Relaxed structures from a DFT study of Hf(NMe2)4 adsorbed on bare NiAl(110)

They can include metastable forms and reference structures, such as a clean host or a free molecule. Learned potentials proposed many of the starting structures, and made any amorphous part.

A slab (Al32C8H24HfN4Ni32), relaxed in r2SCAN+rVV10 with the first 32 atoms held:
101
Lattice="11.4299 0 0 -5.7149 8.0822 0 0 0 30" pbc="T T F"
Al 1.429 0 5
Al 4.286 0 5
Al 7.144 0 5
Al 10.001 0 5
Ni 0 2.021 5
Ni 2.857 2.021 5
Ni 5.715 2.021 5
Ni 8.572 2.021 5
Al -1.429 4.041 5
Al 1.429 4.041 5
Al 4.286 4.041 5
Al 7.144 4.041 5
Ni -2.857 6.062 5
Ni 0 6.062 5
Ni 2.857 6.062 5
Ni 5.715 6.062 5
Ni 0 0 7.021
Ni 2.857 0 7.021
Ni 5.715 0 7.021
Ni 8.572 0 7.021
Al -1.429 2.021 7.021
Al 1.429 2.021 7.021
Al 4.286 2.021 7.021
Al 7.144 2.021 7.021
Ni -2.857 4.041 7.021
Ni 0 4.041 7.021
Ni 2.857 4.041 7.021
Ni 5.715 4.041 7.021
Al -4.286 6.062 7.021
Al -1.429 6.062 7.021
Al 1.429 6.062 7.021
Al 4.286 6.062 7.021
Al 4.288 0.004 9.023
Al 9.995 0.011 9.029
Ni -0.004 2.026 8.995
Ni 2.859 2.022 9.001
Ni 8.536 2.027 9.045
Al -1.433 4.037 9.039
Al 1.433 4.046 9.039
Al 4.294 4.031 9.034
Al 7.136 4.051 9.034
Ni -2.86 6.061 9.001
Ni 0.004 6.056 8.995
Ni 2.894 6.055 9.046
Al -4.288 8.079 9.023
Al 1.434 8.072 9.028
Ni 5.758 2.026 9.059
Ni 5.673 6.057 9.06
Ni 0 0.006 10.905
Ni 2.858 0.001 10.93
Ni 8.571 0.001 10.918
Ni 0 4.042 10.945
Ni 8.549 4.032 10.935
Ni 2.88 4.051 10.935
Ni 0.001 8.078 10.905
Ni 5.716 4.041 10.996
Al -1.429 2.02 11.099
Al 1.425 2.024 11.098
Al 4.277 2.024 11.079
Al -4.277 6.06 11.081
Al -1.425 6.06 11.096
Al 1.428 6.064 11.099
Al 7.123 2.01 11.508
Al 4.307 6.072 11.503
N 6.931 2.059 13.491
N 4.494 6.026 13.487
H 2.659 3.109 13.631
H -2.608 4.935 13.61
H 10.457 0.05 13.684
H 5.161 0.881 13.653
Hf 5.726 4.051 13.677
H 6.251 7.224 13.664
H 0.945 8.04 13.707
H 8.889 2.836 13.771
H 2.549 5.218 13.761
C 6.188 0.898 14.019
C 5.218 7.201 14.014
H 8.731 1.106 14.082
H 2.674 6.953 14.058
C 8.229 2.074 14.186
C 3.193 5.995 14.174
C 2.979 2.787 14.624
C -2.926 5.287 14.593
H -2.792 6.381 14.606
H 2.87 1.691 14.663
N 4.344 3.187 14.893
N 7.127 4.927 14.861
H 6.169 0.926 15.113
H 5.219 7.186 15.108
H 3.323 5.801 15.246
H 8.094 2.279 15.256
H -2.247 4.859 15.345
H 2.282 3.217 15.361
C 4.719 2.782 16.236
C 6.754 5.374 16.192
H -4.445 6.439 16.327
H 4.496 1.719 16.402
H 5.787 2.925 16.419
H 5.684 5.244 16.375
H 4.166 3.353 16.998
H 7.3 4.819 16.97

A slab (Al32C8H24HfN4Ni32), relaxed in r2SCAN+rVV10 with the first 32 atoms held:
101
Lattice="11.4299 0 0 -5.7149 8.0822 0 0 0 30" pbc="T T F"
Al 1.429 0 5
Al 4.286 0 5
Al 7.144 0 5
Al 10.001 0 5
Ni 0 2.021 5
Ni 2.857 2.021 5
Ni 5.715 2.021 5
Ni 8.572 2.021 5
Al -1.429 4.041 5
Al 1.429 4.041 5
Al 4.286 4.041 5
Al 7.144 4.041 5
Ni -2.857 6.062 5
Ni 0 6.062 5
Ni 2.857 6.062 5
Ni 5.715 6.062 5
Ni 0 0 7.021
Ni 2.857 0 7.021
Ni 5.715 0 7.021
Ni 8.572 0 7.021
Al -1.429 2.021 7.021
Al 1.429 2.021 7.021
Al 4.286 2.021 7.021
Al 7.144 2.021 7.021
Ni -2.857 4.041 7.021
Ni 0 4.041 7.021
Ni 2.857 4.041 7.021
Ni 5.715 4.041 7.021
Al -4.286 6.062 7.021
Al -1.429 6.062 7.021
Al 1.429 6.062 7.021
Al 4.286 6.062 7.021
Al 4.286 0 9.045
Al 10.001 0 9.036
Ni 0.011 2.005 8.995
Ni 8.558 2.006 8.997
Al -1.431 4.022 9.035
Al 1.429 4.042 8.996
Al 7.143 4.042 9.002
Al 4.288 4.061 9.035
Ni 2.846 6.078 8.996
Ni 5.729 6.076 8.998
Al 1.455 0.002 9.056
Ni 2.903 2.02 9.055
Ni 5.675 2.02 9.052
Ni -2.818 6.063 9.053
Ni -0.045 6.062 9.055
Al 1.402 8.081 9.057
Ni 8.582 0 10.945
Ni 11.42 0.002 10.944
Ni 0.032 4.019 10.891
Ni 8.539 4.017 10.898
Ni 2.826 4.065 10.891
Ni 5.747 4.065 10.899
Ni 2.946 0 11.018
Ni 5.625 0 11.015
Al -1.428 2.025 11.115
Al 1.435 2.002 11.066
Al 7.134 1.993 11.085
Al -4.279 6.09 11.088
Al 1.424 6.082 11.07
Al 4.285 6.059 11.117
Al 4.278 2.102 11.466
Al -1.423 5.981 11.463
N 4.257 2.262 13.462
N -1.419 5.813 13.464
H -2.619 4.06 13.6
H 1.087 0.661 13.666
H 6.365 2.413 13.718
H 2.157 2.559 13.662
H 3.117 4.035 13.75
H 5.515 3.966 13.65
H -0.214 4.083 13.742
H -3.521 5.581 13.727
H 0.689 5.596 13.668
H 1.608 7.591 13.709
Hf -1.5 8.077 13.769
C 5.449 2.929 14.012
C 3.097 2.971 14.028
C -2.586 5.087 13.996
C -0.235 5.145 14.027
C 1.199 0.271 14.678
H -5.169 7.47 14.747
C 1.474 7.899 14.747
H 7.796 0.725 14.888
N 5.794 0.076 15.047
N -3.138 8.002 14.961
H 3.101 2.89 15.123
H 5.402 2.947 15.106
H -2.529 5.03 15.088
H -0.246 5.219 15.123
H 0.82 1.021 15.389
H 1.891 7.118 15.401
C -3.049 7.384 16.274
C 5.663 0.594 16.397
H -3.767 6.556 16.361
H -2.053 6.977 16.461
H 4.655 0.965 16.59
H 6.359 1.428 16.562
H 2.435 0.02 17.075
H 0.18 7.909 17.152

A slab (Al32C8H24HfN4Ni32), relaxed in r2SCAN+rVV10 with the first 32 atoms held:
101
Lattice="11.4299 0 0 -5.7149 8.0822 0 0 0 30" pbc="T T F"
Al 1.429 0 5
Al 4.286 0 5
Al 7.144 0 5
Al 10.001 0 5
Ni 0 2.021 5
Ni 2.857 2.021 5
Ni 5.715 2.021 5
Ni 8.572 2.021 5
Al -1.429 4.041 5
Al 1.429 4.041 5
Al 4.286 4.041 5
Al 7.144 4.041 5
Ni -2.857 6.062 5
Ni 0 6.062 5
Ni 2.857 6.062 5
Ni 5.715 6.062 5
Ni 0 0 7.021
Ni 2.857 0 7.021
Ni 5.715 0 7.021
Ni 8.572 0 7.021
Al -1.429 2.021 7.021
Al 1.429 2.021 7.021
Al 4.286 2.021 7.021
Al 7.144 2.021 7.021
Ni -2.857 4.041 7.021
Ni 0 4.041 7.021
Ni 2.857 4.041 7.021
Ni 5.715 4.041 7.021
Al -4.286 6.062 7.021
Al -1.429 6.062 7.021
Al 1.429 6.062 7.021
Al 4.286 6.062 7.021
Al 1.423 0.011 9.035
Al 7.143 0.004 9.031
Ni 2.858 2.026 9.001
Ni 5.712 2.022 8.994
Al -1.432 4.049 9.03
Al 1.424 4.036 9.029
Al 4.291 4.047 9.029
Al 7.147 4.034 9.03
Ni 0.003 6.061 8.994
Ni 2.857 6.057 9.001
Al -1.428 8.079 9.03
Al 4.292 8.071 9.035
Ni -0.039 2.013 9.051
Ni 8.611 2.012 9.056
Ni -2.896 6.071 9.056
Ni 5.754 6.069 9.05
Ni 2.858 0.002 10.919
Ni 5.715 0 10.938
Ni -2.857 4.041 10.918
Ni -0.004 4.029 10.923
Ni 2.858 4.041 10.931
Ni 5.719 4.053 10.923
Ni 2.857 8.081 10.919
Ni 0 0 10.994
Al 1.431 2.012 11.079
Al 4.293 2.023 11.117
Al 7.126 2.031 11.083
Al -1.41 6.052 11.083
Al 1.422 6.059 11.117
Al 4.285 6.07 11.079
Al -1.423 2.014 11.493
Al -4.292 6.068 11.492
N 10 1.83 13.476
N -4.283 6.251 13.475
H 8.312 0.543 13.627
H -2.595 7.538 13.626
Hf 0.001 0 13.691
H 7.93 2.268 13.72
H 1.92 2.62 13.682
H -0.072 3.448 13.706
H 5.789 4.633 13.706
H 3.798 5.465 13.681
H -2.213 5.813 13.717
C 8.665 1.503 14.008
C -2.948 6.578 14.006
H -1.746 3.838 14.071
H 7.463 4.243 14.068
C -0.984 3.057 14.159
C 6.702 5.023 14.158
H 3.182 1.914 14.69
C 2.113 2.175 14.66
C 3.604 5.911 14.658
H 2.534 6.174 14.684
N 1.285 1.011 14.903
N 4.434 7.072 14.905
H 8.685 1.467 15.101
H -2.966 6.613 15.1
H -0.798 2.865 15.223
H 6.517 5.215 15.222
H 1.937 2.953 15.418
H 3.774 5.131 15.417
C 1.552 0.504 16.238
C 4.167 7.575 16.242
H 2.63 0.358 16.392
H 10.371 0.453 16.419
H -4.651 7.624 16.412
H 3.089 7.722 16.396
H 1.205 1.205 17.013
H 4.513 6.87 17.015

A slab (Al32C8H24HfN4Ni32), relaxed in r2SCAN+rVV10 with the first 32 atoms held:
101
Lattice="11.4299 0 0 -5.7149 8.0822 0 0 0 30" pbc="T T F"
Al 1.429 0 5
Al 4.286 0 5
Al 7.144 0 5
Al 10.001 0 5
Ni 0 2.021 5
Ni 2.857 2.021 5
Ni 5.715 2.021 5
Ni 8.572 2.021 5
Al -1.429 4.041 5
Al 1.429 4.041 5
Al 4.286 4.041 5
Al 7.144 4.041 5
Ni -2.857 6.062 5
Ni 0 6.062 5
Ni 2.857 6.062 5
Ni 5.715 6.062 5
Ni 0 0 7.021
Ni 2.857 0 7.021
Ni 5.715 0 7.021
Ni 8.572 0 7.021
Al -1.429 2.021 7.021
Al 1.429 2.021 7.021
Al 4.286 2.021 7.021
Al 7.144 2.021 7.021
Ni -2.857 4.041 7.021
Ni 0 4.041 7.021
Ni 2.857 4.041 7.021
Ni 5.715 4.041 7.021
Al -4.286 6.062 7.021
Al -1.429 6.062 7.021
Al 1.429 6.062 7.021
Al 4.286 6.062 7.021
Al 1.436 0.012 9.035
Al 7.142 0.004 9.037
Ni 0.002 2.018 9.004
Ni 5.68 2.013 9.042
Ni 8.569 2.017 8.998
Al -1.43 4.044 9.022
Al 1.43 4.039 9.022
Al 7.138 4.03 9.029
Al 4.292 4.053 9.031
Ni -0.002 6.064 9.004
Ni 2.86 6.066 8.999
Ni 5.75 6.07 9.04
Al -1.436 8.071 9.035
Al 4.288 8.079 9.037
Ni 2.9 2.016 9.059
Ni -2.901 6.066 9.058
Ni 5.696 0.01 10.935
Ni 8.573 0.001 10.944
Ni -2.858 4.041 10.908
Ni 0 4.043 10.928
Ni 2.855 4.045 10.908
Ni 5.717 4.043 10.919
Ni -5.694 8.073 10.936
Ni -2.859 8.081 10.998
Al 1.417 2.022 11.082
Al 7.147 2.021 11.097
Al 9.997 2.021 11.098
Al -1.418 6.064 11.079
Al 1.432 6.065 11.103
Al 4.285 6.063 11.097
Al 4.265 2.028 11.5
Al -4.268 6.054 11.51
N 4.081 1.986 13.484
N -4.075 6.104 13.492
H -0.273 0.874 13.596
H -2.297 4.935 13.64
H 0.147 7.114 13.646
Hf 2.834 0.022 13.682
H 2.337 3.2 13.668
H 7.639 4.008 13.731
H 3.854 4.095 13.68
H 6.016 1.154 13.753
H 5.39 6.859 13.773
H 5.916 2.891 14.044
C 3.371 3.169 14.013
C -3.318 4.953 14.023
H 5.574 5.136 14.108
C 5.385 1.94 14.167
C 6.062 6.113 14.196
C 0.042 1.245 14.573
H -0.104 2.336 14.57
C -0.166 6.816 14.649
H -0.075 5.72 14.707
N 1.422 0.904 14.846
N -1.521 7.244 14.927
H 3.376 3.156 15.107
H -3.28 4.995 15.116
H 5.256 1.752 15.24
H 10.798 0.82 15.332
H 6.2 6.335 15.262
H 0.547 7.248 15.368
C 1.789 1.374 16.171
H 1.553 2.441 16.286
C -1.889 6.869 16.28
H 2.857 1.251 16.363
H -1.674 5.808 16.464
H -2.954 7.025 16.467
H 1.239 0.831 16.954
H -1.324 7.449 17.027

A slab (Al32C8H24HfN4Ni32), relaxed in rev-vdW-DF2 with the first 32 atoms held:
101
Lattice="11.5225 0 0 -5.7612 8.1476 0 0 0 30.243" pbc="T T F"
Al 1.441 0 5.041
Al 4.321 0 5.041
Al 7.202 0 5.041
Al 10.082 0 5.041
Ni 0 2.037 5.041
Ni 2.88 2.037 5.041
Ni 5.761 2.037 5.041
Ni 8.641 2.037 5.041
Al -1.441 4.074 5.041
Al 1.441 4.074 5.041
Al 4.321 4.074 5.041
Al 7.202 4.074 5.041
Ni -2.88 6.111 5.041
Ni 0 6.111 5.041
Ni 2.88 6.111 5.041
Ni 5.761 6.111 5.041
Ni 0 0 7.078
Ni 2.88 0 7.078
Ni 5.761 0 7.078
Ni 8.641 0 7.078
Al -1.441 2.037 7.078
Al 1.441 2.037 7.078
Al 4.321 2.037 7.078
Al 7.202 2.037 7.078
Ni -2.88 4.074 7.078
Ni 0 4.074 7.078
Ni 2.88 4.074 7.078
Ni 5.761 4.074 7.078
Al -4.321 6.111 7.078
Al -1.441 6.111 7.078
Al 1.441 6.111 7.078
Al 4.321 6.111 7.078
Al 4.321 0.004 9.097
Al 10.075 0.007 9.104
Ni -0.005 2.043 9.067
Ni 2.885 2.042 9.073
Ni 5.8 2.045 9.126
Ni 8.61 2.045 9.109
Al -1.444 4.071 9.116
Al 1.444 4.079 9.116
Al 4.332 4.07 9.113
Al 7.191 4.08 9.113
Ni -2.885 6.108 9.073
Ni 0.005 6.107 9.066
Ni 2.913 6.105 9.111
Ni 5.723 6.106 9.128
Al -4.32 8.146 9.097
Al 1.447 8.143 9.102
Ni -0.001 0.01 10.992
Ni 2.881 0.002 11.024
Ni 8.639 0.004 11.011
Ni 0 4.076 11.04
Ni 2.907 4.088 11.027
Ni 8.614 4.064 11.028
Ni 0.005 8.144 10.993
Ni 5.762 4.075 11.104
Al 1.437 2.043 11.199
Al 4.318 2.04 11.178
Al 10.077 2.037 11.2
Al -4.317 6.113 11.18
Al -1.436 6.111 11.195
Al 1.443 6.115 11.2
Al 7.18 2.026 11.623
Al 4.344 6.127 11.611
N 6.988 2.087 13.616
N 4.529 6.078 13.607
H 2.749 3.107 13.698
H -2.665 4.988 13.667
H 10.518 0.049 13.811
H 5.211 0.898 13.752
Hf 5.775 4.095 13.8
H 6.284 7.296 13.763
H 8.957 2.865 13.882
H 2.579 5.251 13.868
H 0.962 8.124 13.857
C 6.237 0.926 14.146
C 5.25 7.262 14.132
H 8.796 1.125 14.209
H 2.686 7.001 14.155
C 8.292 2.103 14.309
C 3.218 6.042 14.285
C 3.038 2.804 14.716
C -2.957 5.342 14.668
H -2.818 6.444 14.68
H 2.938 1.698 14.77
N 4.392 3.225 15.029
N 7.192 4.982 14.974
H 6.191 0.969 15.248
H 5.266 7.244 15.235
H 8.162 2.316 15.387
H 2.303 3.241 15.423
H -2.25 4.907 15.405
H 3.34 5.859 15.369
C 6.852 5.431 16.318
C 4.728 2.847 16.394
H -4.44 6.506 16.445
H 5.783 5.295 16.537
H 4.512 1.774 16.57
H 5.793 3.008 16.613
H 4.134 3.423 17.133
H 7.432 4.879 17.086

A slab (Al32C8H24HfN4Ni32), relaxed in vdW-DF2 with the first 32 atoms held:
101
Lattice="11.7522 0 0 -5.8761 8.3101 0 0 0 30.846" pbc="T T F"
Al 1.469 0 5.141
Al 4.407 0 5.141
Al 7.346 0 5.141
Al 10.283 0 5.141
Ni 0 2.078 5.141
Ni 2.938 2.078 5.141
Ni 5.876 2.078 5.141
Ni 8.814 2.078 5.141
Al -1.469 4.155 5.141
Al 1.469 4.155 5.141
Al 4.407 4.155 5.141
Al 7.346 4.155 5.141
Ni -2.938 6.233 5.141
Ni 0 6.233 5.141
Ni 2.938 6.233 5.141
Ni 5.876 6.233 5.141
Ni 0 0 7.219
Ni 2.938 0 7.219
Ni 5.876 0 7.219
Ni 8.814 0 7.219
Al -1.469 2.078 7.219
Al 1.469 2.078 7.219
Al 4.407 2.078 7.219
Al 7.346 2.078 7.219
Ni -2.938 4.155 7.219
Ni 0 4.155 7.219
Ni 2.938 4.155 7.219
Ni 5.876 4.155 7.219
Al -4.407 6.233 7.219
Al -1.469 6.233 7.219
Al 1.469 6.233 7.219
Al 4.407 6.233 7.219
Ni -0.006 2.083 9.24
Ni 2.95 2.087 9.249
Ni -2.951 6.224 9.249
Ni 0.006 6.228 9.239
Al 1.469 0.002 9.293
Al 7.357 -0.001 9.293
Al 10.271 0.001 9.294
Ni 5.9 2.086 9.275
Ni 8.792 2.087 9.254
Al -1.477 4.153 9.314
Al 1.476 4.157 9.314
Al 4.431 4.158 9.322
Al 7.321 4.152 9.322
Ni 2.961 6.223 9.257
Ni 5.851 6.224 9.277
Al -1.468 8.309 9.293
Ni 5.905 0.004 11.23
Ni 5.85 8.309 11.23
Ni 2.938 0 11.264
Ni 8.812 0.001 11.262
Ni 8.767 4.127 11.273
Ni 0 4.156 11.28
Ni 2.983 4.182 11.272
Al 1.465 2.081 11.427
Al 4.417 2.074 11.398
Al 10.27 2.077 11.419
Ni 5.879 4.153 11.433
Al -1.463 6.232 11.421
Al 1.481 6.234 11.418
Al 7.336 6.238 11.399
Al 7.326 2.048 11.987
Al 4.429 6.261 11.972
N 7.149 2.121 13.997
H -2.776 5.109 14.039
N 4.597 6.194 13.985
H 2.865 3.114 14.088
H 5.385 0.9 14.151
Hf 5.894 4.173 14.193
H 6.334 7.449 14.165
H 6.897 0.005 14.296
H 10.678 0.009 14.258
H 9.121 2.912 14.281
H 2.649 5.342 14.26
C 5.314 7.394 14.542
C 6.396 0.944 14.553
H 8.975 1.186 14.619
H 2.728 7.079 14.559
C 8.469 2.152 14.708
C 3.268 6.134 14.678
C -3.043 5.465 15.034
H -2.918 6.56 15.04
C 3.137 2.824 15.102
H 3.058 1.727 15.168
N 4.496 3.279 15.439
N 7.327 5.088 15.38
H 6.337 1.012 15.644
H 5.345 7.343 15.635
H 8.329 2.37 15.774
H 2.392 3.253 15.79
H -2.325 5.042 15.752
H 3.4 5.945 15.75
C 4.81 2.914 16.834
C 7.023 5.542 16.751
H -4.505 6.611 16.866
H 4.619 1.846 17.01
H 5.97 5.397 16.998
H 5.857 3.104 17.073
H 4.188 3.48 17.544
H 7.627 4.997 17.493
